Relaxed structures from a DFT study of an O vacancy near the interface of amorphous Al2O3 on β-Ga2O3(-201)

They can include metastable forms and reference structures, such as a clean host or a free molecule. Learned potentials proposed many of the starting structures, and made any amorphous part.

A reaction's end (Al48Ga60HO161, charge +1), relaxed in r2SCAN:
270
Lattice="10.5862 0 0 0.3246 10.5813 0 0 0 25.3893" pbc="T T T"
Al 0.462 9.956 0.039
Ga 5.968 8.694 0.126
Ga 3.68 6.663 0.232
Ga 7.828 0.156 0.427
Ga 9.879 2.261 0.36
Ga 1.692 4.236 0.475
O 3.381 4.861 0.834
O 5.449 6.951 0.783
O 7.607 9.085 1.033
O 0.979 2.676 1.107
O 0.403 5.525 1.082
O 4.763 9.959 1.105
O 9.59 0.479 1.186
O 3.884 1.92 1.245
O 6.207 4.029 1.165
O 8.391 6.145 1.167
O 6.651 1.442 1.266
O 2.608 7.701 1.288
O 10.489 8.501 1.313
O 1.848 10.44 1.324
O 8.809 3.397 1.406
Ga 6.457 5.891 2.022
Ga 4.345 3.764 2.096
Ga 2.079 1.603 2.243
Ga 8.691 8.03 2.187
Ga 3.216 9.281 2.169
Ga 1.04 7.193 2.253
Ga 5.071 0.794 2.42
Ga 7.271 2.903 2.486
Ga 9.382 4.952 2.483
Ga 10.844 10.115 2.639
O 4.944 5.314 3.134
O 2.766 3.213 3.171
O 7.122 7.364 3.155
O 3.32 0.386 3.302
O 5.507 2.527 3.338
O 9.896 6.719 3.264
O 7.669 4.64 3.363
O 2.074 6.033 3.433
O 4.288 8.191 3.422
O 1.49 8.833 3.413
O 0.631 1.076 3.501
O 9.259 9.449 3.46
O 6.456 10.258 3.513
O 8.327 1.769 3.602
O 10.521 3.933 3.575
Ga 3.786 6.497 3.959
Ga 5.988 8.536 4.016
Ga 1.66 4.36 4.075
Ga 7.795 0.104 4.157
Ga 10.011 2.267 4.153
Ga 9.757 6.878 5.134
Ga 3.198 0.516 5.158
Ga 5.382 2.644 5.196
Ga 7.564 4.765 5.21
Ga 1.385 8.949 5.252
O 4.897 0.957 5.726
O 9.267 5.205 5.738
O 7.077 3.08 5.76
O 0.851 7.275 5.75
O 3.069 9.43 5.76
O 4.226 3.837 5.942
O 1.495 4.483 5.941
O 6.412 5.958 5.947
O 3.668 6.602 5.869
O 5.865 8.706 5.901
O 7.689 0.256 5.999
O 2.066 1.709 5.969
O 9.874 2.386 6.003
O 8.61 8.051 5.95
O 10.797 10.161 5.985
Ga 4.856 5.377 6.938
Ga 4.103 8.344 6.941
Ga 0.508 1.128 6.982
Ga 8.11 2.021 7.013
Ga 2.684 3.245 6.971
Ga 10.293 4.136 6.988
Ga 1.903 6.226 6.955
Ga 7.055 7.484 6.954
Ga 9.236 9.582 6.981
Ga 6.258 10.476 6.972
O 9.32 0.768 8.005
O 6.554 1.433 8.015
O 0.923 2.892 7.997
O 8.738 3.561 8.024
O 3.11 5.014 7.986
O 0.357 5.649 8.015
O 5.281 7.116 7.976
O 2.533 7.768 7.964
O 7.463 9.221 7.99
O 4.722 9.882 7.986
O 1.54 0.062 8.226
O 3.721 2.188 8.217
O 5.89 4.318 8.216
O 8.082 6.421 8.221
O 10.267 8.522 8.226
Ga 3.243 0.498 8.755
Ga 5.408 2.639 8.781
Ga 7.578 4.754 8.793
Ga 9.779 6.842 8.781
Ga 1.385 8.953 8.763
Ga 0.793 3.027 9.847
Ga 2.985 5.137 9.844
Ga 5.171 7.24 9.836
Ga 7.349 9.348 9.845
Ga 9.198 0.891 9.852
O 0.301 1.348 10.423
O 2.487 3.463 10.421
O 4.669 5.577 10.444
O 6.857 7.674 10.432
O 9.032 9.796 10.432
O 3.122 0.629 10.622
O 8.042 2.085 10.642
O 10.219 4.218 10.633
O 4.005 8.43 10.604
O 1.254 9.075 10.629
O 6.187 10.55 10.613
O 5.3 2.76 10.651
O 7.473 4.876 10.668
O 1.835 6.318 10.669
O 9.665 6.974 10.656
Ga 1.356 0.263 11.615
Ga 6.477 1.505 11.632
Ga 3.533 2.39 11.648
Ga 8.667 3.634 11.64
Ga 2.462 7.863 11.643
Ga 4.642 9.96 11.614
Ga 5.706 4.511 11.692
Ga 0.261 5.748 11.662
Ga 7.885 6.615 11.694
Ga 10.085 8.712 11.653
O 1.987 1.791 12.65
O 10.712 10.257 12.636
O 4.732 1.154 12.7
O 6.933 3.281 12.738
O 4.143 3.931 12.675
O 6.334 6.038 12.715
O 8.532 8.144 12.681
O 2.874 9.601 12.656
O 9.118 5.397 12.76
O 0.682 7.515 12.778
O 5.667 8.887 12.847
O 7.499 0.43 12.854
O 9.7 2.57 12.85
O 1.281 4.672 12.869
O 3.467 6.849 12.941
Ga 9.21 0.874 13.308
Ga 0.818 2.984 13.385
Ga 2.969 5.147 13.389
Ga 7.356 9.323 13.403
Ga 5.171 7.235 13.481
Al 2.782 9.733 14.417
Al 4.651 1.201 14.491
Al 6.882 3.369 14.522
Al 9.138 5.477 14.552
Al 0.557 7.643 14.577
O 4.437 10.15 14.941
O 6.275 1.748 15.009
O 1.278 0.236 15.145
O 8.558 3.851 15.087
O 0.187 5.969 15.131
O 2.154 8.24 15.15
O 9.071 0.954 15.167
O 0.694 2.903 15.23
O 2.923 5.082 15.214
O 3.499 2.309 15.318
O 5.705 4.517 15.277
O 5.341 7.332 15.333
O 7.248 9.452 15.256
O 8.035 6.614 15.379
O 9.979 8.728 15.406
Al 1.847 1.709 15.992
Al 4.042 3.89 16.047
Al 6.456 6.065 16.035
Al 7.266 0.599 16.092
Al 9.577 2.58 16.101
Al 5.545 9.023 16.155
Al 10.492 10.324 16.175
Al 1.494 5.262 16.387
Al 8.477 8.242 16.45
O 7.938 2.229 17.044
H 9.867 5.014 16.984
Al 2.34 8.351 16.953
O 5.649 0.092 17.073
O 0.072 1.39 17.12
O 10.503 4.307 17.197
O 3.951 9.051 17.249
O 8.715 10.179 17.226
O 1.545 6.816 17.339
O 6.743 7.982 17.336
O 2.614 4.186 17.378
O 2.59 1.039 17.532
O 7 5.107 17.507
O 1.029 9.477 17.456
O 4.987 3.472 17.615
O 9.336 7.152 17.739
Al 4.082 0.136 17.918
Al 6.763 3.283 17.925
Al 1.055 0.455 18.291
Al 8.257 5.885 18.491
Al 3.738 4.127 18.709
Al 0.379 7.453 18.735
Al 7.782 0.531 18.81
O 6.581 1.929 19.133
Al 10.115 4.241 19.068
Al 6.619 8.258 19.117
O 4.153 5.574 19.622
O 0.309 5.8 19.612
O 2.113 7.971 19.613
O 4.351 0.46 19.662
O 4.917 8.361 19.692
O 7.54 9.628 19.689
O 7.452 6.798 19.76
O 9.121 0.717 19.882
O 0.424 2.94 19.866
O 10.302 8.614 19.936
O 1.149 0.219 19.959
O 3.443 2.959 19.992
Al 3.602 7.195 20.093
Al 5.176 2.082 20.29
Al 1.906 3.109 20.843
Al 4.411 9.725 20.799
Al 10.504 1.306 20.91
Al 1.23 9.147 20.876
Al 9.05 9.622 20.882
O 5.796 3.729 20.952
Al 5.021 5.313 21.334
Al 0.37 5.871 21.362
Al 7.985 6.514 21.437
O 1.669 4.678 21.728
O 9.262 5.258 21.829
O 4.094 6.878 21.771
O 2.915 9.461 21.775
O 8.648 8.051 21.941
O 10.591 10.271 21.922
O 5.387 1.487 21.974
O 1.549 1.852 21.964
O 0.93 7.384 22.032
O 6.402 6.237 22.099
O 5.555 9.323 22.071
O 9.48 2.231 22.235
O 8.137 10.574 22.311
Al 6.155 0.08 22.751
Al 5.61 3.149 22.77
O 4.295 4.423 22.768
Al 5.482 7.654 22.832
Al 8.897 3.754 22.911
Al 9.25 0.667 23.227
Al 2.663 4.761 23.215
O 7.196 3.718 23.488
Al 3.108 9.431 23.569
Al 1.734 1.733 23.688
Al 8.63 8.3 23.697
Al 0.995 7.396 23.77
O 6.919 7.974 23.995
O 3.057 0.552 24.105
O 2.072 3.409 24.184
O 2.209 6.152 24.232
O 9.876 7.05 24.248
O 4.27 8.173 24.181
O 1.533 8.981 24.28
O 0.232 1.046 24.366
O 5.278 2.432 24.411
O 9.761 4.163 24.412
O 9.413 9.743 24.405
O 6.193 10.508 24.502
O 8.258 1.682 24.68
Al 4.491 0.988 25.151
Al 6.825 2.895 25.154
Al 9.59 5.668 25.308

A reaction's end (Al48Ga60HO161, charge +1), relaxed in r2SCAN:
270
Lattice="10.5862 0 0 0.3246 10.5813 0 0 0 25.3893" pbc="T T T"
Al 0.458 9.944 0.034
Ga 5.961 8.685 0.125
Ga 3.675 6.656 0.23
Ga 7.826 0.148 0.427
Ga 9.876 2.257 0.353
Ga 1.695 4.228 0.465
O 3.382 4.853 0.83
O 5.445 6.943 0.783
O 7.604 9.075 1.027
O 0.98 2.667 1.096
O 0.403 5.513 1.08
O 4.758 9.952 1.104
O 9.587 0.472 1.18
O 3.882 1.913 1.239
O 6.206 4.019 1.156
O 8.389 6.135 1.166
O 6.646 1.433 1.261
O 2.604 7.694 1.286
O 10.485 8.494 1.313
O 1.845 10.432 1.319
O 8.812 3.388 1.41
Ga 6.456 5.884 2.021
Ga 4.342 3.758 2.095
Ga 2.075 1.597 2.239
Ga 8.689 8.024 2.187
Ga 3.211 9.274 2.169
Ga 1.038 7.186 2.253
Ga 5.067 0.789 2.417
Ga 7.27 2.896 2.48
Ga 9.38 4.945 2.486
Ga 10.84 10.109 2.635
O 4.942 5.307 3.131
O 2.763 3.207 3.167
O 7.12 7.36 3.155
O 3.317 0.383 3.3
O 5.505 2.523 3.335
O 9.895 6.713 3.264
O 7.665 4.634 3.361
O 2.074 6.028 3.433
O 4.286 8.185 3.421
O 1.488 8.829 3.412
O 0.627 1.072 3.497
O 9.256 9.445 3.458
O 6.454 10.253 3.511
O 8.324 1.764 3.601
O 10.521 3.926 3.577
Ga 3.786 6.492 3.96
Ga 5.986 8.532 4.016
Ga 1.66 4.354 4.074
Ga 7.792 0.1 4.159
Ga 10.008 2.261 4.154
Ga 9.756 6.878 5.135
Ga 3.196 0.518 5.157
Ga 5.381 2.644 5.194
Ga 7.561 4.763 5.21
Ga 1.385 8.95 5.252
O 4.897 0.956 5.724
O 9.265 5.204 5.737
O 0.85 7.276 5.749
O 7.075 3.078 5.761
O 3.069 9.431 5.759
O 4.227 3.837 5.943
O 1.495 4.483 5.94
O 6.411 5.957 5.948
O 3.668 6.602 5.869
O 5.865 8.706 5.902
O 7.689 0.256 6.002
O 2.066 1.711 5.97
O 9.872 2.385 6.004
O 8.611 8.05 5.955
O 10.797 10.161 5.99
Ga 4.855 5.377 6.941
Ga 4.103 8.346 6.941
Ga 0.508 1.13 6.986
Ga 8.109 2.022 7.018
Ga 2.684 3.247 6.973
Ga 10.292 4.137 6.987
Ga 1.904 6.227 6.956
Ga 7.055 7.483 6.957
Ga 9.236 9.584 6.986
Ga 6.258 10.478 6.974
O 9.319 0.771 8.012
O 6.553 1.435 8.021
O 0.923 2.895 7.997
O 8.738 3.562 8.027
O 3.11 5.017 7.987
O 0.355 5.651 8.013
O 5.281 7.118 7.977
O 2.532 7.773 7.962
O 7.462 9.223 7.993
O 4.723 9.884 7.988
O 1.544 0.067 8.23
O 3.724 2.192 8.218
O 5.891 4.319 8.22
O 8.081 6.422 8.226
O 10.267 8.525 8.232
Ga 3.247 0.502 8.759
Ga 5.408 2.642 8.789
Ga 7.579 4.755 8.8
Ga 9.78 6.843 8.783
Ga 1.386 8.957 8.765
Ga 0.794 3.037 9.847
Ga 2.982 5.146 9.849
Ga 5.172 7.244 9.838
Ga 7.348 9.352 9.847
Ga 9.197 0.901 9.862
O 0.303 1.358 10.424
O 2.49 3.469 10.42
O 4.669 5.582 10.445
O 6.857 7.68 10.439
O 9.029 9.806 10.44
O 3.137 0.638 10.628
O 10.216 4.221 10.64
O 4.002 8.435 10.602
O 1.253 9.093 10.631
O 6.194 10.553 10.634
O 8.04 2.091 10.658
O 5.301 2.766 10.662
O 7.471 4.875 10.677
O 1.826 6.335 10.654
O 9.663 6.979 10.656
Ga 1.353 0.273 11.618
Ga 2.457 7.869 11.642
Ga 4.638 9.964 11.614
Ga 6.48 1.513 11.652
Ga 3.544 2.403 11.657
Ga 8.668 3.641 11.657
Ga 5.7 4.518 11.703
Ga 0.258 5.761 11.662
Ga 7.891 6.61 11.697
Ga 10.088 8.728 11.656
O 2 1.794 12.642
O 10.702 10.279 12.647
O 4.758 1.181 12.737
O 4.135 3.949 12.682
O 6.333 6.045 12.717
O 8.539 8.142 12.678
O 2.881 9.614 12.653
O 6.928 3.284 12.761
O 1.286 4.686 12.846
O 9.116 5.401 12.775
O 0.686 7.54 12.77
O 5.654 8.89 12.849
O 7.49 0.442 12.892
O 9.699 2.572 12.863
O 3.457 6.852 12.938
Ga 0.827 2.995 13.341
Ga 9.205 0.888 13.364
Ga 2.957 5.156 13.424
Ga 7.351 9.314 13.366
Ga 5.159 7.233 13.473
Al 2.795 9.757 14.412
Al 4.69 1.226 14.529
Al 6.905 3.395 14.542
Al 9.152 5.495 14.585
Al 0.559 7.67 14.574
O 4.45 10.17 14.949
O 1.292 0.272 15.128
O 6.331 1.775 15.118
O 8.57 3.868 15.101
O 0.191 6.007 15.104
O 2.155 8.271 15.141
O 9.019 0.957 15.217
O 0.778 2.935 15.181
O 2.891 5.094 15.238
O 7.251 9.396 15.233
O 3.546 2.334 15.345
O 5.712 4.535 15.292
O 5.319 7.331 15.324
O 8.027 6.634 15.376
O 9.978 8.768 15.417
Al 7.267 0.459 16.01
Al 1.889 1.734 15.984
Al 6.448 6.094 16.048
Al 4.038 3.938 16.076
Al 10.527 10.388 16.147
Al 9.794 2.874 16.186
Al 5.521 8.994 16.156
Al 1.392 5.235 16.433
Al 8.488 8.19 16.418
Al 2.325 8.351 16.944
O 5.652 0.051 17.059
O 0.121 1.427 17.098
O 10.564 4.245 17.177
O 3.942 9.035 17.246
O 8.253 2.551 17.303
O 1.522 6.833 17.339
O 6.723 7.964 17.321
O 8.643 10.274 17.278
O 2.645 4.209 17.392
O 1.034 9.512 17.438
O 2.624 1.043 17.524
O 6.997 5.17 17.519
O 5.02 3.516 17.661
O 9.334 7.226 17.745
Al 4.088 0.113 17.903
H 8.711 2.198 18.09
Al 6.769 3.43 18.081
Al 1.083 0.478 18.274
Al 8.346 5.872 18.451
Al 3.734 4.126 18.732
Al 0.373 7.47 18.724
Al 7.663 0.387 18.874
Al 10.215 4.27 18.931
O 6.569 1.888 19.074
Al 6.599 8.164 19.114
O 4.359 0.427 19.649
O 4.133 5.569 19.646
O 0.331 5.82 19.595
O 2.108 7.998 19.61
O 7.48 6.744 19.741
O 4.905 8.318 19.696
O 7.494 9.527 19.754
O 1.111 0.238 19.943
O 9.048 0.727 19.858
O 0.406 2.942 19.854
O 10.294 8.622 19.938
O 3.433 2.931 19.991
Al 3.568 7.183 20.115
Al 5.155 2.059 20.262
Al 1.885 3.086 20.833
Al 4.411 9.694 20.79
Al 10.454 1.315 20.881
O 5.801 3.718 20.893
Al 1.223 9.164 20.86
Al 9.042 9.574 20.917
Al 5.019 5.303 21.321
Al 0.364 5.849 21.346
Al 7.988 6.484 21.422
O 1.669 4.662 21.714
O 9.264 5.246 21.836
O 4.078 6.863 21.79
O 2.907 9.461 21.764
O 5.398 1.476 21.947
O 10.569 10.271 21.904
O 1.527 1.839 21.96
O 0.924 7.361 22.024
O 8.648 8.02 21.953
O 6.396 6.229 22.079
O 5.541 9.309 22.076
O 9.457 2.217 22.225
O 8.126 10.552 22.312
Al 6.144 0.065 22.749
Al 5.613 3.128 22.749
O 4.298 4.391 22.735
Al 5.476 7.638 22.834
Al 8.894 3.746 22.901
Al 9.241 0.658 23.224
Al 2.667 4.748 23.197
O 7.189 3.707 23.47
Al 3.101 9.421 23.561
Al 1.726 1.724 23.68
Al 8.625 8.275 23.709
Al 0.993 7.377 23.759
O 6.911 7.955 23.996
O 3.049 0.541 24.098
O 2.075 3.399 24.173
O 2.212 6.135 24.224
O 4.263 8.164 24.182
O 9.876 7.033 24.254
O 1.526 8.967 24.27
O 0.223 1.036 24.359
O 5.274 2.414 24.392
O 9.752 4.142 24.412
O 9.408 9.729 24.4
O 6.183 10.495 24.498
O 8.249 1.671 24.674
Al 4.482 0.976 25.146
Al 6.816 2.883 25.144
Al 9.589 5.649 25.311

A reaction's end (Al48Ga60HO161, charge +1), relaxed in r2SCAN:
270
Lattice="10.5862 0 0 0.3246 10.5813 0 0 0 25.3893" pbc="T T T"
Al 0.458 9.943 0.036
Ga 5.969 8.684 0.124
Ga 3.678 6.66 0.231
Ga 7.823 0.15 0.42
Ga 9.877 2.249 0.363
Ga 1.688 4.236 0.464
O 3.379 4.858 0.824
O 5.448 6.945 0.781
O 7.607 9.076 1.027
O 0.983 2.67 1.091
O 0.401 5.523 1.075
O 4.765 9.957 1.101
O 9.586 0.471 1.181
O 3.884 1.917 1.242
O 6.204 4.026 1.164
O 8.39 6.142 1.164
O 6.651 1.439 1.262
O 2.607 7.701 1.284
O 10.488 8.496 1.308
O 1.846 10.435 1.318
O 8.804 3.394 1.395
Ga 6.455 5.887 2.024
Ga 4.342 3.763 2.093
Ga 2.078 1.602 2.24
Ga 8.689 8.027 2.187
Ga 3.215 9.279 2.169
Ga 1.04 7.191 2.252
Ga 5.069 0.793 2.423
Ga 7.269 2.9 2.486
Ga 9.38 4.951 2.48
Ga 10.842 10.113 2.636
O 4.939 5.312 3.131
O 2.762 3.213 3.164
O 7.12 7.362 3.155
O 3.318 0.385 3.301
O 5.506 2.525 3.338
O 9.895 6.718 3.262
O 7.668 4.638 3.36
O 2.074 6.032 3.429
O 4.288 8.188 3.418
O 1.489 8.832 3.41
O 0.629 1.077 3.493
O 9.258 9.447 3.456
O 6.457 10.255 3.51
O 8.328 1.766 3.597
O 10.521 3.929 3.566
Ga 3.785 6.497 3.961
Ga 5.987 8.535 4.018
Ga 1.658 4.36 4.073
Ga 7.795 0.103 4.158
Ga 10.01 2.266 4.155
Ga 9.755 6.881 5.134
Ga 3.195 0.519 5.159
Ga 5.38 2.646 5.197
Ga 7.562 4.767 5.21
Ga 1.383 8.952 5.252
O 4.896 0.957 5.722
O 9.267 5.206 5.732
O 0.85 7.277 5.745
O 7.076 3.08 5.756
O 3.069 9.431 5.756
O 4.224 3.84 5.942
O 1.493 4.486 5.938
O 6.41 5.96 5.946
O 3.667 6.604 5.869
O 5.863 8.708 5.902
O 7.688 0.258 6
O 2.063 1.714 5.966
O 9.872 2.389 6.002
O 8.608 8.054 5.951
O 10.794 10.165 5.984
Ga 4.854 5.379 6.941
Ga 4.101 8.348 6.943
Ga 0.506 1.132 6.986
Ga 8.107 2.024 7.016
Ga 2.681 3.249 6.973
Ga 10.291 4.14 6.989
Ga 1.901 6.23 6.956
Ga 7.054 7.486 6.957
Ga 9.234 9.586 6.985
Ga 6.256 10.48 6.975
O 9.318 0.772 8.007
O 6.55 1.438 8.015
O 0.921 2.897 7.997
O 8.735 3.566 8.022
O 3.108 5.018 7.986
O 0.353 5.655 8.011
O 5.28 7.12 7.978
O 2.53 7.774 7.962
O 7.46 9.225 7.992
O 4.72 9.886 7.987
O 1.541 0.065 8.224
O 3.721 2.191 8.214
O 5.89 4.321 8.217
O 8.081 6.424 8.221
O 10.267 8.524 8.226
Ga 3.242 0.503 8.76
Ga 5.404 2.643 8.787
Ga 7.577 4.758 8.799
Ga 9.778 6.845 8.786
Ga 1.384 8.958 8.766
Ga 2.981 5.144 9.848
Ga 5.171 7.245 9.84
Ga 7.347 9.353 9.849
Ga 9.196 0.901 9.857
Ga 0.791 3.037 9.85
O 0.302 1.355 10.418
O 2.487 3.468 10.419
O 4.667 5.582 10.444
O 6.857 7.679 10.436
O 9.031 9.805 10.431
O 3.123 0.636 10.626
O 8.039 2.096 10.644
O 10.213 4.229 10.629
O 4.005 8.434 10.609
O 1.255 9.086 10.63
O 6.189 10.556 10.623
O 5.292 2.767 10.656
O 7.47 4.882 10.672
O 1.83 6.329 10.662
O 9.663 6.982 10.658
Ga 1.353 0.274 11.618
Ga 6.478 1.515 11.64
Ga 8.668 3.645 11.648
Ga 2.459 7.867 11.646
Ga 4.64 9.968 11.619
Ga 3.53 2.401 11.658
Ga 5.698 4.519 11.696
Ga 0.257 5.756 11.667
Ga 7.889 6.618 11.703
Ga 10.085 8.726 11.654
O 10.707 10.273 12.637
O 4.733 1.165 12.713
O 1.986 1.798 12.653
O 6.921 3.285 12.735
O 4.135 3.944 12.688
O 6.332 6.043 12.719
O 8.533 8.153 12.679
O 2.877 9.611 12.658
O 9.706 2.578 12.846
O 9.115 5.404 12.772
O 0.689 7.528 12.767
O 7.5 0.445 12.868
O 1.283 4.676 12.857
O 3.464 6.85 12.948
O 5.665 8.895 12.855
Ga 9.213 0.891 13.335
Ga 0.818 2.993 13.391
Ga 2.956 5.155 13.418
Ga 7.358 9.333 13.395
Ga 5.168 7.239 13.481
Al 2.789 9.747 14.418
Al 4.657 1.212 14.505
Al 6.877 3.384 14.516
Al 9.137 5.475 14.584
Al 0.565 7.649 14.565
O 6.279 1.766 15.034
O 4.445 10.158 14.952
O 1.284 0.249 15.148
O 8.535 3.855 15.072
O 0.184 5.984 15.101
O 2.165 8.246 15.134
O 9.075 0.979 15.186
O 0.725 2.939 15.236
O 2.865 5.073 15.243
O 3.5 2.313 15.331
O 5.696 4.532 15.289
O 5.346 7.335 15.334
O 7.263 9.452 15.256
O 8.037 6.633 15.386
O 9.995 8.758 15.378
Al 1.844 1.721 16.014
Al 4.001 3.91 16.038
Al 6.467 6.071 16.037
Al 7.317 0.618 16.074
Al 5.555 9.023 16.149
Al 9.624 2.728 16.198
Al 10.515 10.353 16.155
Al 1.333 5.191 16.396
Al 8.492 8.282 16.408
Al 2.358 8.31 16.927
O 5.669 0.075 17.082
O 0.109 1.381 17.126
O 7.962 2.24 17.081
O 10.382 4.232 17.176
O 3.965 9.023 17.249
O 8.726 10.179 17.221
O 1.533 6.791 17.327
O 6.759 7.941 17.334
O 2.532 4.158 17.416
O 2.613 1.015 17.535
O 7.089 5.059 17.495
O 1.042 9.44 17.457
O 4.953 3.516 17.597
O 9.378 7.228 17.7
Al 4.097 0.11 17.918
Al 6.708 3.256 17.868
Al 1.081 0.422 18.285
Al 8.336 5.967 18.354
Al 3.701 4.121 18.707
Al 0.402 7.511 18.687
Al 7.782 0.533 18.791
Al 10.412 4.202 18.906
O 6.558 1.937 19.112
H 8.762 4.467 19.144
Al 6.645 8.232 19.113
O 4.144 5.558 19.622
O 0.239 5.81 19.56
O 2.118 7.955 19.613
O 4.36 0.439 19.664
O 7.538 6.761 19.708
O 4.943 8.329 19.7
O 7.549 9.619 19.677
O 9.114 0.726 19.879
O 0.485 2.914 19.863
O 10.309 8.618 19.93
O 1.151 0.203 19.959
O 3.464 2.942 19.995
Al 3.606 7.181 20.095
Al 5.178 2.074 20.292
Al 4.422 9.704 20.797
Al 10.51 1.288 20.907
Al 1.942 3.075 20.869
Al 1.233 9.133 20.877
Al 9.051 9.623 20.872
O 5.811 3.721 20.957
Al 5.022 5.298 21.327
Al 0.353 5.854 21.325
Al 7.998 6.509 21.411
O 1.67 4.672 21.695
O 9.255 5.244 21.801
O 4.087 6.86 21.776
O 2.921 9.443 21.772
O 8.644 8.049 21.928
O 10.59 10.263 21.918
O 5.389 1.48 21.974
O 1.56 1.824 21.976
O 6.405 6.248 22.049
O 0.919 7.36 22.011
O 5.56 9.314 22.073
O 9.49 2.226 22.227
O 8.138 10.573 22.303
Al 6.157 0.074 22.75
Al 5.614 3.141 22.771
O 4.29 4.408 22.756
Al 5.483 7.645 22.826
Al 8.899 3.749 22.903
Al 9.251 0.663 23.224
Al 2.658 4.765 23.199
O 7.199 3.718 23.487
Al 3.108 9.422 23.569
Al 1.737 1.724 23.703
Al 8.626 8.293 23.687
Al 0.987 7.386 23.751
O 6.917 7.954 23.989
O 3.061 0.541 24.11
O 2.066 3.411 24.168
O 2.204 6.149 24.22
O 9.87 7.045 24.236
O 4.271 8.164 24.178
O 1.527 8.97 24.266
O 0.23 1.035 24.365
O 5.284 2.422 24.41
O 9.762 4.168 24.398
O 9.408 9.735 24.398
O 6.202 10.498 24.501
O 8.26 1.677 24.673
Al 4.498 0.977 25.155
Al 6.83 2.893 25.157
Al 9.587 5.665 25.303
